Relaxed point defects in NaClTe2Th2O2 (I4/mmm)

Each is one defect in a periodic cell, named by the atoms that it adds and removes. Nearby atoms may have rearranged, and its site needn't be the most stable one. Unless it was free, the lattice is the bulk crystal's, which may come from another functional.

One O vacancy (Cl9Na9O17Te18Th18, charge +2), loosely relaxed in r2SCAN+rVV10:
71
Lattice="12.0155 0 0 0 12.0155 0 6.0078 6.0078 12.2983" pbc="T T T"
Na 4.007 0.002 -0.001
Cl 6.007 2.003 0.007
Na 4.007 4.006 0
Na 8.01 4.005 -0.001
Na 12.015 4.004 0.032
Cl 2.008 6.005 0.005
Na 12.015 12.019 0.032
Cl 2.002 2.004 0.091
Cl 10.014 2.004 0.105
Te 4.022 4.025 3.17
Te 7.997 4.019 3.166
Te 4.002 8.012 3.193
Te 8.015 8.009 3.191
Te 12.018 8.009 3.197
Te 4.018 12 3.165
Te 7.996 11.999 3.167
Te 12.02 3.926 3.32
Te 12.016 12.092 3.322
Th 9.849 14.018 4.732
Th 14.186 14.018 4.736
Th 6.009 6.015 4.818
Th 10.008 6.015 4.816
Th 14.028 6.014 4.817
Th 6.009 10.003 4.818
Th 10.009 10.003 4.816
Th 14.028 10.004 4.819
Th 6.007 14.017 4.796
O 6.01 4.007 6.139
O 10.051 3.97 6.148
O 13.99 3.974 6.146
O 3.998 5.999 6.148
O 8.019 5.997 6.147
O 6.01 8.011 6.147
O 3.997 10.02 6.148
O 8.017 10.02 6.146
O 6.008 12.016 6.137
O 10.047 12.049 6.147
O 13.987 12.048 6.146
O 4.029 14.017 6.129
O 7.988 14.018 6.125
O 12.015 6.03 6.164
O 10.014 8.009 6.155
O 14.021 8.011 6.155
O 12.014 9.988 6.166
Th 4.012 4.012 7.476
Th 8.001 4.012 7.475
Th 4.012 8.011 7.475
Th 8.003 8.012 7.475
Th 12.015 8.01 7.497
Th 4.012 12.011 7.475
Th 8.001 12.01 7.475
Th 12.011 4.171 7.556
Th 12.015 11.849 7.559
Te 10.093 14.016 8.976
Te 13.935 14.019 8.97
Te 6.009 6.003 9.105
Te 10 6.021 9.127
Te 14.035 6.021 9.126
Te 6.009 10.015 9.102
Te 9.997 9.999 9.124
Te 14.034 9.999 9.127
Te 6.008 14.02 9.096
Cl 12.017 12.017 12.216
Cl 12.017 16.021 12.211
Na 14.018 6.01 12.297
Cl 16.017 12.012 12.295
Na 6.008 14.019 12.296
Na 10.017 14.019 12.266
Na 14.018 14.019 12.263
Cl 8.016 16.027 12.295
Cl 16.018 16.028 12.297

One Cl vacancy (Cl8Na9O18Te18Th18, charge +1), relaxed in r2SCAN+rVV10:
71
Lattice="12.0155 0 0 0 12.0155 0 6.0078 6.0078 12.2983" pbc="T T T"
Cl 1.93 1.932 0
Na 3.777 3.779 0.002
Na 8.238 3.778 0.002
Cl 2.098 6.007 0.003
Cl 9.918 6.006 0
Na 0 8.02 0.002
Na 3.777 8.238 0
Na 8.239 8.237 0.001
Cl 1.929 10.083 0.006
Cl 10.085 10.083 0
Te 4.022 4.01 3.188
Te 8.004 4.011 3.184
Te 12.018 4.007 3.194
Te 4.017 8.002 3.187
Te 8 8 3.192
Te 12.014 8.005 3.197
Te 4.016 12.019 3.195
Te 8.003 12.017 3.195
Te 12.018 12.019 3.206
Th 6.008 6.008 4.846
Th 10.016 6.008 4.822
Th 14.019 6.007 4.822
Th 6.009 10.012 4.821
Th 10.015 10.01 4.81
Th 14.019 10.01 4.811
Th 6.008 14.017 4.824
Th 10.016 14.018 4.812
Th 14.019 14.02 4.811
O 10.012 4.004 6.147
O 14.021 4.005 6.148
O 12.014 6.007 6.148
O 10.011 8.014 6.147
O 14.02 8.013 6.148
O 4.003 10.011 6.146
O 8.012 10.009 6.145
O 12.015 10.009 6.142
O 6.009 12.016 6.146
O 10.01 12.016 6.142
O 14.023 12.017 6.141
O 4.001 14.019 6.148
O 8.012 14.019 6.147
O 12.016 14.022 6.145
O 6.008 4.003 6.152
O 4 6.007 6.153
O 8.013 6.008 6.151
O 6.01 8.016 6.153
Th 12.014 12.016 7.449
Th 4.002 4.006 7.485
Th 8.01 4.007 7.483
Th 12.014 4.008 7.474
Th 4.004 8.013 7.484
Th 8.011 8.013 7.485
Th 12.013 8.012 7.473
Th 4.004 12.016 7.472
Th 8.009 12.015 7.472
Te 6.006 6.008 9.091
Te 10.015 6.005 9.101
Te 14.013 6.003 9.099
Te 6.008 10.02 9.1
Te 10.022 10.026 9.112
Te 14.009 10.018 9.114
Te 6.006 14.011 9.1
Te 10.018 14.008 9.106
Te 14.007 14.005 9.102
Na 6.008 6.008 12.296
Na 9.997 6.005 12.294
Cl 16.088 7.934 12.296
Cl 12.014 8.105 12.295
Na 18.016 9.996 12.294
Cl 12.015 15.923 12.296
Na 14.025 18.018 12.296

One Te vacancy (Cl9Na9O18Te17Th18, charge +2), relaxed in r2SCAN+rVV10:
71
Lattice="12.0155 0 0 0 12.0155 0 6.0078 6.0078 12.2983" pbc="T T T"
Cl 10.028 10.034 0.047
Na 12.015 12.018 0.026
Cl 1.984 1.988 0.064
Cl 10.032 1.986 0.079
Cl 1.985 10.034 0.067
Te 12.02 3.904 3.175
Te 4.021 4.017 3.19
Te 8.002 4.014 3.188
Te 4.018 7.998 3.19
Te 8 7.994 3.189
Te 12.018 8.113 3.172
Te 3.907 12.016 3.173
Te 8.112 12.015 3.171
Th 6.012 6.007 4.829
Th 10.002 6.01 4.797
Th 14.036 6.007 4.797
Th 6.014 9.996 4.796
Th 6.012 14.029 4.797
Th 9.947 9.943 4.879
Th 14.089 9.941 4.876
Th 9.946 14.084 4.874
Th 14.091 14.085 4.877
O 12.017 10.052 6.045
O 10.056 12.016 6.045
O 13.981 12.015 6.043
O 12.017 13.976 6.042
O 10.005 4.014 6.142
O 14.033 4.015 6.145
O 12.016 6.006 6.117
O 10.006 8.002 6.148
O 14.033 8.001 6.147
O 4.017 10 6.144
O 8.002 10 6.148
O 6.012 12.016 6.117
O 4.016 14.026 6.146
O 8.003 14.027 6.145
O 6.011 4.001 6.157
O 4.003 6.006 6.158
O 8.017 6.006 6.158
O 6.011 8.016 6.158
Th 4.024 4.023 7.511
Th 7.994 4.024 7.51
Th 12.015 4.022 7.476
Th 4.025 7.995 7.511
Th 7.993 7.992 7.512
Th 12.017 7.994 7.478
Th 4.023 12.014 7.478
Th 7.994 12.017 7.479
Th 12.018 12.016 7.455
Te 6.009 6.005 9.141
Te 10.036 6.009 9.102
Te 14.006 6.005 9.103
Te 6.012 10.03 9.099
Te 10.026 10.023 9.053
Te 14.01 10.02 9.054
Te 6.008 14.002 9.1
Te 10.023 14.007 9.053
Te 14.009 14.009 9.054
Na 10.029 6.014 12.296
Na 14 6.013 12.293
Cl 12.016 8.02 12.297
Na 6.006 10.033 12.295
Na 10.015 10.017 12.281
Na 14.016 10.015 12.283
Cl 8.017 12.018 12.295
Cl 12.016 12.017 12.291
Cl 16.014 12.017 12.292
Na 6.006 14.006 12.291
Na 10.014 14.018 12.282
Na 14.016 14.017 12.28
Cl 12.015 16.017 12.296

One Na vacancy (Cl9Na8O18Te18Th18, charge -1), relaxed in r2SCAN+rVV10:
71
Lattice="12.0155 0 0 0 12.0155 0 6.0078 6.0078 12.2983" pbc="T T T"
Na 3.891 0.003 0.002
Na 8.116 0.001 -0.001
Cl 6.005 1.995 0.004
Cl 2.122 2.129 0.034
Na 12.01 3.9 -0.001
Na 4.022 4.028 0.001
Cl 6.005 6.009 0.002
Cl 10.018 6.01 0.004
Na 4.024 7.992 0.002
Na 7.986 7.992 0
Na 12.012 8.123 -0.001
Cl 9.886 9.891 0.009
Cl 6.005 10.023 0.003
Te 12.019 12.011 3.141
Te 4.01 4.01 3.207
Te 8.009 4.012 3.204
Te 12.014 4.016 3.2
Te 4.008 8.006 3.207
Te 8.011 8.005 3.207
Te 12.014 7.997 3.203
Te 4.017 12.018 3.203
Te 8.007 12.016 3.201
Th 6.007 6.008 4.836
Th 10.012 6.008 4.826
Th 14.023 6.008 4.827
Th 6.007 10.008 4.826
Th 10.017 10.017 4.803
Th 14.016 10.016 4.805
Th 6.008 14.017 4.827
Th 10.018 14.011 4.806
Th 14.015 14.012 4.803
O 10.011 4.006 6.148
O 14.02 4.005 6.149
O 12.014 6.009 6.149
O 10.012 8.013 6.149
O 8.009 10.009 6.149
O 12.013 10.01 6.139
O 10.011 12.016 6.141
O 14.019 12.016 6.14
O 12.014 14.019 6.14
O 6.008 4.005 6.157
O 4.003 6.007 6.16
O 8.01 6.007 6.156
O 6.008 8.012 6.159
O 14.02 8.013 6.152
O 4.002 10.009 6.151
O 6.007 12.015 6.15
O 4.002 14.018 6.151
O 8.009 14.019 6.151
Th 4.008 4.011 7.494
Th 8.003 4.013 7.495
Th 12.013 4.005 7.471
Th 4.008 8.007 7.497
Th 8.004 8.006 7.494
Th 12.013 8.015 7.473
Th 3.999 12.016 7.473
Th 8.01 12.015 7.472
Th 12.013 12.015 7.461
Te 10.02 6.008 9.098
Te 14.009 6.006 9.099
Te 6.006 10.02 9.098
Te 10.011 10.013 9.092
Te 14.012 10.014 9.091
Te 6.005 14.009 9.099
Te 10.014 14.015 9.092
Te 14.011 14.015 9.091
Te 6.005 6.008 9.155
Cl 15.894 8.135 12.273
Na 13.995 10.035 12.297
Cl 7.999 12.018 12.297
Cl 8.131 15.899 12.279

One Th vacancy (Cl9Na9O18Te18Th17, charge -4), loosely relaxed in r2SCAN+rVV10:
71
Lattice="12.0155 0 0 0 12.0155 0 6.0078 6.0078 12.2983" pbc="T T T"
Na 4.01 0.001 0
Na 8.009 0.001 0
Cl 1.996 1.996 0.025
Cl 10.02 1.996 0.021
Na 0.001 4.008 0
Cl 1.997 10.019 0.024
Cl 10.019 10.019 0.026
Na 12.014 12.013 0.038
Cl 6.01 6.009 0.131
Te 4.005 4.005 3.208
Te 8.015 4.003 3.207
Te 12.012 4.029 3.165
Te 4.005 8.006 3.207
Te 8.019 8.014 3.206
Te 12.013 7.983 3.164
Te 4.036 12.013 3.163
Te 7.985 12.011 3.166
Te 12.013 12.014 3.196
Th 6.01 6.005 4.842
Th 10.023 6.005 4.848
Th 14.012 6.004 4.847
Th 6.009 10.018 4.848
Th 6.008 14.006 4.848
Th 10.047 10.043 4.905
Th 13.99 10.042 4.903
Th 10.046 13.984 4.906
Th 13.989 13.983 4.905
O 12.018 9.794 5.995
O 9.797 12.014 5.997
O 14.237 12.013 5.995
O 12.017 14.234 5.997
O 6.009 4.021 6.162
O 9.981 4.043 6.161
O 14.052 4.042 6.16
O 4.021 6.005 6.162
O 7.994 6.006 6.162
O 12.016 6.006 6.158
O 6.01 7.993 6.162
O 9.983 7.972 6.159
O 14.051 7.97 6.159
O 4.043 9.976 6.16
O 7.971 9.979 6.16
O 6.007 12.014 6.158
O 4.043 14.047 6.16
O 7.971 14.048 6.159
Th 12.015 3.927 7.489
Th 3.997 3.996 7.505
Th 8.017 3.998 7.505
Th 3.999 8.016 7.505
Th 8.018 8.018 7.505
Th 12.017 8.084 7.487
Th 3.928 12.013 7.488
Th 8.086 12.015 7.488
Te 9.995 9.993 9.048
Te 14.035 9.974 9.049
Te 9.985 14.033 9.046
Te 14.036 14.043 9.043
Te 6.007 6.007 9.139
Te 10.024 6.013 9.106
Te 14.011 6.007 9.106
Te 6.015 10.021 9.106
Te 6.011 14.007 9.105
Na 14.019 14.018 12.248
Cl 12.018 8.014 12.261
Na 10.017 10.016 12.253
Na 14.019 10.016 12.251
Cl 8.014 12.015 12.26
Cl 16.019 12.015 12.261
Na 6.008 14.015 12.297
Na 10.017 14.018 12.251
Cl 12.018 16.019 12.259

One Th vacancy (Cl9Na9O18Te18Th17, charge -3, atomic moments summing to 0.6 μB), loosely relaxed in r2SCAN+rVV10:
71
Lattice="12.0155 0 0 0 12.0155 0 6.0078 6.0078 12.2983" pbc="T T T"
Na 12.017 4.009 0.01
Na 12.015 8.007 0.01
Na 4.01 12.017 0.01
Na 8.008 12.016 0.011
Na 12.015 12.015 0.035
Cl 6.008 6.008 0.133
Te 4.013 4.008 3.21
Te 8.005 4.008 3.211
Te 12.015 4.036 3.172
Te 4.015 8.002 3.211
Te 8.007 8.005 3.211
Te 12.016 7.974 3.173
Te 4.042 12.013 3.17
Te 7.977 12.015 3.175
Te 12.016 12.017 3.202
Th 6.01 6.004 4.82
Th 10.025 6.004 4.835
Th 14.011 6.004 4.834
Th 6.009 10.02 4.835
Th 6.009 14.005 4.835
Th 10.05 10.045 4.9
Th 13.985 10.046 4.899
Th 10.051 13.98 4.902
Th 13.986 13.981 4.901
O 12.017 9.796 6.01
O 9.798 12.013 6.012
O 14.235 12.014 6.011
O 12.018 14.233 6.012
O 6.009 4.023 6.158
O 9.983 4.043 6.167
O 14.054 4.043 6.167
O 4.024 6.004 6.158
O 7.992 6.005 6.158
O 12.016 6.005 6.157
O 6.01 7.99 6.157
O 9.982 7.97 6.166
O 14.052 7.97 6.164
O 4.044 9.978 6.166
O 7.971 9.977 6.166
O 6.009 12.014 6.157
O 4.044 14.049 6.167
O 7.971 14.048 6.165
Th 12.018 3.944 7.476
Th 4.005 4.003 7.484
Th 8.012 4.002 7.482
Th 4.003 8.012 7.481
Th 8.011 8.01 7.483
Th 12.015 8.069 7.474
Th 3.945 12.015 7.475
Th 8.07 12.014 7.475
Te 6.008 6.005 9.128
Te 10.012 6 9.122
Te 14.025 6.012 9.123
Te 6.003 10.01 9.123
Te 10.023 10.022 9.076
Te 13.997 10.031 9.068
Te 6.014 14.022 9.123
Te 10.032 13.998 9.068
Te 14.005 14.003 9.075
Cl 12.018 8.016 12.244
Cl 8.015 12.015 12.244
Cl 16.016 12.014 12.243
Cl 12.017 16.016 12.243
Cl 8.008 8.008 12.29
Cl 16.024 8.008 12.29
Na 10.017 10.017 12.272
Na 14.015 10.016 12.27
Na 10.017 14.015 12.271
Na 14.015 14.015 12.273
Cl 8.009 16.023 12.293
Cl 16.023 16.022 12.29

One interstitial O atom (Cl9Na9O19Te18Th18, charge -2), loosely relaxed in r2SCAN+rVV10:
73
Lattice="12.0155 0 0 0 12.0155 0 6.0078 6.0078 12.2983" pbc="T T T"
Na 0.01 0.013 0.007
Na 4.003 0.027 0.031
Na 8.004 0.005 0.001
Cl 2.007 2.015 0
Cl 10.014 1.973 0.038
Na 0.012 4.017 0.025
Na 4 4.018 0.001
Na 7.997 4.007 0.033
Cl 6.003 6.004 0
Cl 10.009 6.033 0.04
Na 4.003 8.004 0.034
Na 8.013 8.016 0.012
Na 11.997 8.033 0.023
Cl 1.975 10.02 0.04
Cl 6.033 10.016 0.041
O 10.016 9.984 2.314
Te 7.978 3.983 3.24
Te 12.049 3.985 3.239
Te 7.866 7.837 3.178
Te 12.165 7.841 3.194
Te 4.01 7.955 3.242
Te 4.01 12.035 3.242
Te 7.863 12.146 3.186
Te 12.157 12.146 3.181
Te 4.011 3.984 3.26
Th 10.014 9.991 4.238
Th 10.014 5.99 4.826
Th 6.009 9.995 4.825
Th 14.023 9.993 4.825
Th 10.014 14.002 4.823
Th 5.975 5.958 4.935
Th 14.05 5.958 4.936
Th 5.98 14.027 4.931
Th 14.05 14.029 4.932
O 10.014 7.918 6.119
O 7.934 9.997 6.12
O 12.091 9.995 6.116
O 10.014 12.076 6.117
O 10.013 3.989 6.178
O 8.009 5.959 6.174
O 12.013 5.96 6.174
O 5.98 7.996 6.174
O 14.049 7.994 6.173
O 4.006 9.995 6.178
O 5.982 11.998 6.175
O 14.049 11.997 6.172
O 8.011 14.029 6.173
O 12.013 14.028 6.172
O 5.991 3.986 6.275
O 14.036 3.985 6.275
O 4.004 5.97 6.278
O 4.005 14.016 6.273
Th 8.045 8.03 7.386
Th 11.98 8.03 7.385
Th 8.047 11.965 7.389
Th 11.98 11.962 7.386
Th 8.019 3.988 7.527
Th 12.004 3.987 7.525
Th 4.004 8.005 7.525
Th 4.004 11.988 7.525
Th 4.003 3.986 7.776
Te 10.011 6.011 9.115
Te 6.082 6.065 9.13
Te 13.946 6.062 9.134
Te 6.034 9.996 9.114
Te 10.005 9.997 9.067
Te 13.995 9.998 9.117
Te 6.085 13.93 9.138
Te 13.944 13.929 9.133
Te 10.01 13.975 9.115
Cl 16.021 16.006 11.022
Cl 12.01 8.02 12.294
Cl 8.011 12.02 12.295

One interstitial O atom (Cl9Na9O19Te18Th18, charge -1, atomic moments summing to 0.7 μB), loosely relaxed in r2SCAN+rVV10:
73
Lattice="12.0155 0 0 0 12.0155 0 6.0078 6.0078 12.2983" pbc="T T T"
Na 4.029 0.022 0.008
Cl 10.027 1.994 0.047
Na 0.025 4.023 0.006
Na 4.036 4.029 0.001
Na 8.017 4.014 0.023
Cl 6.035 6.028 0.008
Cl 10.029 6.029 0.034
Na 4.018 8.014 0.025
Na 12 8.038 0.001
Cl 2.002 10.021 0.045
Cl 6.039 10.021 0.035
Na 8.049 11.988 0.004
O 9.57 9.556 2.639
Te 7.952 7.934 3.099
Te 4.006 3.993 3.224
Te 7.988 4.031 3.23
Te 12.032 3.986 3.224
Te 12.144 7.893 3.208
Te 4.044 7.975 3.23
Te 4.003 12.017 3.225
Te 12.06 12.045 3.184
Te 7.905 12.13 3.21
Th 9.998 9.983 4.603
Th 10.029 5.99 4.823
Th 6.006 10.011 4.822
Th 14.019 9.986 4.814
Th 10.003 14.002 4.815
Th 5.983 5.968 4.905
Th 14.047 5.965 4.877
Th 5.982 14.03 4.877
Th 14.026 14.01 4.865
O 8.015 5.995 6.146
O 6.011 8.004 6.147
O 10.015 7.959 6.127
O 7.97 9.999 6.127
O 12.07 9.993 6.141
O 10.009 12.057 6.143
O 5.991 3.999 6.22
O 10.013 3.995 6.159
O 14.035 3.982 6.215
O 4.01 5.974 6.222
O 12.02 5.976 6.161
O 14.044 7.992 6.165
O 4.006 9.998 6.159
O 5.99 12.007 6.16
O 14.027 12.001 6.153
O 3.994 14.018 6.213
O 8.004 14.028 6.166
O 12.013 14.011 6.154
Th 8.033 8.022 7.439
Th 12.002 8.017 7.431
Th 8.027 11.991 7.431
Th 11.991 11.979 7.428
Th 8.02 3.994 7.496
Th 12.008 3.987 7.49
Th 4.006 8.009 7.497
Th 3.999 11.997 7.49
Th 4 3.986 7.625
Te 6.045 6.036 9.092
Te 10.016 6.005 9.098
Te 13.986 6.025 9.104
Te 6.017 10.002 9.099
Te 10.014 10.001 9.094
Te 14.012 9.997 9.107
Te 6.038 13.971 9.103
Te 10.011 14.001 9.105
Te 13.977 13.965 9.102
Cl 16.048 16.036 11.473
Na 6.018 6.014 12.265
Cl 8.03 8.023 12.293
Cl 12.033 8.02 12.289
Cl 8.029 12.022 12.287
Na 14.106 14.102 12.255

One interstitial Cl atom (Cl10Na9O18Te18Th18, charge +1), relaxed in r2SCAN+rVV10:
73
Lattice="12.0155 0 0 0 12.0155 0 6.0078 6.0078 12.2983" pbc="T T T"
Na 3.976 0.018 0.001
Na 8.043 0.021 0.001
Na 11.933 0.01 0.003
Cl 1.856 1.903 0.003
Na 11.877 3.874 0.001
Cl 4.198 6.019 -0.001
Cl 9.998 6.019 0.002
Na 8.154 8.243 0
Cl 1.86 10.121 0.01
Cl 6.078 10.112 0.001
Cl 10.017 10.104 0.005
Cl 6.45 6.031 0.059
Te 4.005 4.008 3.193
Te 8.007 4.012 3.197
Te 12.016 4.013 3.196
Te 4.006 8.014 3.184
Te 8.01 8.015 3.195
Te 12.019 8.012 3.193
Te 4.006 12.017 3.189
Te 8.01 12.018 3.201
Te 12.015 12.02 3.206
Th 6.009 6.01 4.825
Th 10.015 6.01 4.815
Th 14.017 6.01 4.823
Th 6.008 10.018 4.821
Th 10.014 10.016 4.817
Th 14.017 10.017 4.82
Th 6.008 14.018 4.82
Th 10.014 14.019 4.818
Th 14.017 14.018 4.82
O 6.006 4.007 6.142
O 10.013 4.01 6.144
O 14.019 4.009 6.142
O 4.003 6.01 6.138
O 8.009 6.01 6.143
O 12.013 6.01 6.145
O 6.007 8.016 6.143
O 10.013 8.013 6.145
O 14.017 8.015 6.144
O 4.003 10.017 6.148
O 8.009 10.014 6.15
O 12.013 10.013 6.149
O 6.006 12.02 6.15
O 14.019 12.02 6.15
O 4.003 14.02 6.146
O 8.009 14.021 6.148
O 12.014 14.021 6.148
O 10.011 12.018 6.154
Th 4.003 4.008 7.474
Th 8.007 4.009 7.471
Th 12.014 4.009 7.471
Th 4.003 8.014 7.475
Th 8.008 8.013 7.472
Th 12.013 8.013 7.473
Th 4.003 12.021 7.477
Th 8.006 12.02 7.47
Th 12.014 12.019 7.465
Te 6.002 6.01 9.089
Te 10.01 6.012 9.1
Te 14.016 6.011 9.095
Te 6.006 10.014 9.095
Te 10.011 10.013 9.098
Te 14.014 10.015 9.096
Te 6.005 14.022 9.098
Te 10.011 14.026 9.107
Te 14.013 14.02 9.1
Cl 7.857 12.015 12.237
Cl 16.018 7.946 12.294
Cl 12.079 7.951 12.295
Na 9.933 9.409 12.296
Na 14.158 9.824 12.297
Na 17.883 14.164 12.296
Na 9.954 14.653 12.276

One interstitial Cl atom (Cl10Na9O18Te18Th18, charge -1), loosely relaxed in r2SCAN+rVV10:
73
Lattice="12.0155 0 0 0 12.0155 0 6.0078 6.0078 12.2983" pbc="T T T"
Na 0.052 0.044 0.042
Na 7.967 0.032 0.036
Cl 10.014 1.95 0.043
Cl 2.024 2.017 0.021
Cl 5.989 2.011 0.02
Na 0.019 4.003 0.035
Na 4.002 4.002 0.037
Na 7.991 3.994 0.032
Cl 2.013 5.989 0.024
Cl 5.988 5.98 0.025
Cl 10.009 6.039 0.026
Na 0.02 7.982 0.038
Na 4 7.985 0.036
Na 7.969 7.96 0.03
Cl 1.96 10.009 0.042
Cl 6.049 10.003 0.045
Na 4.007 12.028 0.036
Cl 10.018 10.003 1.649
Te 7.987 3.986 3.247
Te 12.038 3.987 3.249
Te 7.913 7.898 3.245
Te 12.124 7.897 3.249
Te 4.01 12.025 3.249
Te 7.908 12.11 3.247
Te 12.124 12.108 3.248
Te 4.009 3.988 3.274
Te 4.009 7.977 3.25
Th 10.015 9.998 4.564
Th 10.014 5.981 4.83
Th 5.997 9.997 4.828
Th 14.033 9.998 4.829
Th 10.015 14.017 4.828
Th 5.979 5.962 4.94
Th 14.05 5.961 4.942
Th 5.977 14.035 4.941
Th 14.051 14.035 4.941
O 10.013 8.005 6.082
O 8.017 9.999 6.085
O 12.008 9.998 6.082
O 10.014 11.996 6.083
O 10.013 3.992 6.18
O 8.025 5.976 6.18
O 11.999 5.978 6.181
O 5.994 8.012 6.18
O 14.034 8.011 6.179
O 4.005 9.997 6.181
O 5.993 11.986 6.179
O 14.036 11.986 6.18
O 8.025 14.02 6.177
O 11.998 14.018 6.179
O 6.001 3.992 6.278
O 14.026 3.991 6.279
O 4.005 5.985 6.278
O 4.004 14.01 6.277
Th 8.038 8.025 7.421
Th 11.986 8.027 7.419
Th 8.039 11.976 7.42
Th 11.985 11.973 7.42
Th 8.021 3.99 7.532
Th 12.002 3.99 7.531
Th 4.005 8.007 7.531
Th 4.004 11.99 7.531
Th 4.003 3.988 7.795
Te 10.01 6.029 9.114
Te 6.108 6.096 9.118
Te 13.914 6.098 9.117
Te 6.041 10 9.114
Te 10.002 10.002 9.101
Te 13.992 9.993 9.113
Te 6.115 13.89 9.117
Te 13.91 13.892 9.116
Te 10.01 13.968 9.115
Cl 16.018 16.001 10.703

One interstitial Na atom (Cl9Na10O18Te18Th18, charge +1), loosely relaxed in r2SCAN+rVV10:
73
Lattice="12.0155 0 0 0 12.0155 0 6.0078 6.0078 12.2983" pbc="T T T"
Cl 2.026 2.182 0.029
Cl 5.973 2.189 0.026
Na 0.044 4.019 0.001
Na 3.996 4.213 0.044
Na 0.105 0.223 0.077
Na 7.897 0.24 0.067
Na 4.004 0.307 0.051
Cl 10.014 1.996 0.141
Cl 1.966 6.169 0.125
Cl 6.038 6.167 0.116
Na 4.012 8.195 0.077
Cl 10.017 9.689 0.149
Cl 2.135 10.315 0.086
Cl 5.88 10.318 0.091
Na 10.019 7.233 1.176
Te 4.004 3.963 3.245
Te 8.016 3.985 3.231
Te 12.005 3.991 3.23
Te 4.009 7.98 3.245
Te 7.993 7.976 3.247
Te 12.032 7.978 3.24
Te 4.005 11.978 3.249
Te 8.008 11.987 3.242
Te 12.013 11.972 3.244
Th 6 5.965 4.874
Th 10.013 5.964 4.927
Th 14.031 5.964 4.875
Th 5.992 9.987 4.897
Th 10.015 9.994 4.881
Th 14.038 9.989 4.898
Th 6.007 13.977 4.882
Th 10.012 13.98 4.861
Th 14.021 13.976 4.88
O 6.011 3.973 6.195
O 10.011 3.969 6.204
O 14.018 3.971 6.195
O 4.005 5.966 6.208
O 8.005 5.971 6.207
O 12.018 5.97 6.202
O 6.012 7.966 6.193
O 10.012 7.982 6.194
O 14.017 7.967 6.191
O 4.006 9.982 6.219
O 8.014 9.976 6.181
O 12.01 9.977 6.182
O 6.005 11.985 6.21
O 10.012 11.988 6.201
O 14.024 11.986 6.213
O 4.004 13.978 6.213
O 8.014 13.986 6.195
O 12.007 13.987 6.193
Th 4.005 3.963 7.529
Th 8.005 3.967 7.537
Th 12.016 3.969 7.534
Th 4.004 7.973 7.53
Th 8.007 7.981 7.538
Th 12.015 7.978 7.533
Th 8.006 11.977 7.524
Th 12.015 11.979 7.524
Th 4.006 11.976 7.574
Te 10.007 5.969 9.147
Te 6.032 9.959 9.132
Te 10.003 9.976 9.142
Te 13.997 9.962 9.13
Te 6.022 13.981 9.146
Te 14.008 13.98 9.144
Te 6.012 5.969 9.158
Te 14.024 5.976 9.152
Te 10.013 13.976 9.156
Cl 16.022 11.729 11.521
Na 6.468 14.401 12.17
Na 13.56 14.398 12.176
Na 13.967 10.028 12.295

One interstitial Th atom (Cl9Na9O18Te18Th19, charge +4), loosely relaxed in r2SCAN+rVV10:
73
Lattice="12.0155 0 0 0 12.0155 0 6.0078 6.0078 12.2983" pbc="T T T"
Na 0.051 0.117 0.003
Na 8.023 0.304 0.044
Cl 5.912 1.984 0.02
Na 7.999 3.694 0.038
Na 0.009 3.839 0.018
Cl 1.907 5.777 0.014
Cl 6.254 6.145 0.015
Th 8.271 7.917 0.042
Na 0.419 8.005 0.024
Cl 10.16 9.799 0.015
Cl 10.064 1.97 0.091
Cl 10.055 5.967 0.099
Na 3.766 7.493 0.244
Cl 2.315 9.987 0.173
Na 3.714 0.493 0.318
Cl 6.514 9.934 0.419
Te 4.09 3.974 3.196
Te 8.092 3.99 3.213
Te 12.098 3.976 3.221
Te 4.117 7.986 3.23
Te 8.11 7.97 3.216
Te 12.091 7.983 3.205
Te 8.101 11.976 3.223
Te 12.108 11.983 3.204
Te 4.102 11.977 3.251
Th 14.106 5.981 4.831
Th 14.102 9.981 4.84
Th 6.096 13.993 4.839
Th 10.096 13.987 4.825
Th 14.104 13.991 4.833
Th 6.08 5.964 4.869
Th 10.108 5.971 4.86
Th 6.084 9.994 4.874
Th 10.111 9.996 4.866
O 6.088 3.975 6.171
O 10.096 3.976 6.177
O 14.102 3.969 6.186
O 4.082 5.973 6.175
O 8.092 5.988 6.171
O 12.101 5.981 6.17
O 6.101 7.981 6.166
O 10.09 7.984 6.17
O 14.103 7.983 6.176
O 4.083 9.985 6.171
O 8.092 9.975 6.164
O 12.104 9.988 6.168
O 6.089 11.993 6.173
O 10.103 11.996 6.176
O 14.1 11.999 6.192
O 4.077 13.995 6.194
O 8.095 13.992 6.182
O 12.109 13.989 6.192
Th 12.094 3.993 7.443
Th 4.096 3.99 7.493
Th 8.081 3.979 7.49
Th 4.083 7.984 7.515
Th 8.079 7.996 7.534
Th 12.109 7.996 7.502
Th 4.097 11.979 7.489
Th 8.082 11.985 7.502
Th 12.095 11.972 7.481
Te 6.083 5.968 9.127
Te 10.093 6.032 9.108
Te 6.073 9.999 9.116
Te 10.1 10.002 9.118
Te 14.101 10.001 9.149
Te 6.085 13.99 9.146
Te 14.087 5.965 9.151
Te 10.098 13.956 9.151
Te 14.086 14.004 9.164
Na 10.525 16.065 11.153
Cl 7.886 8.04 11.822
Na 9.846 9.845 12.261
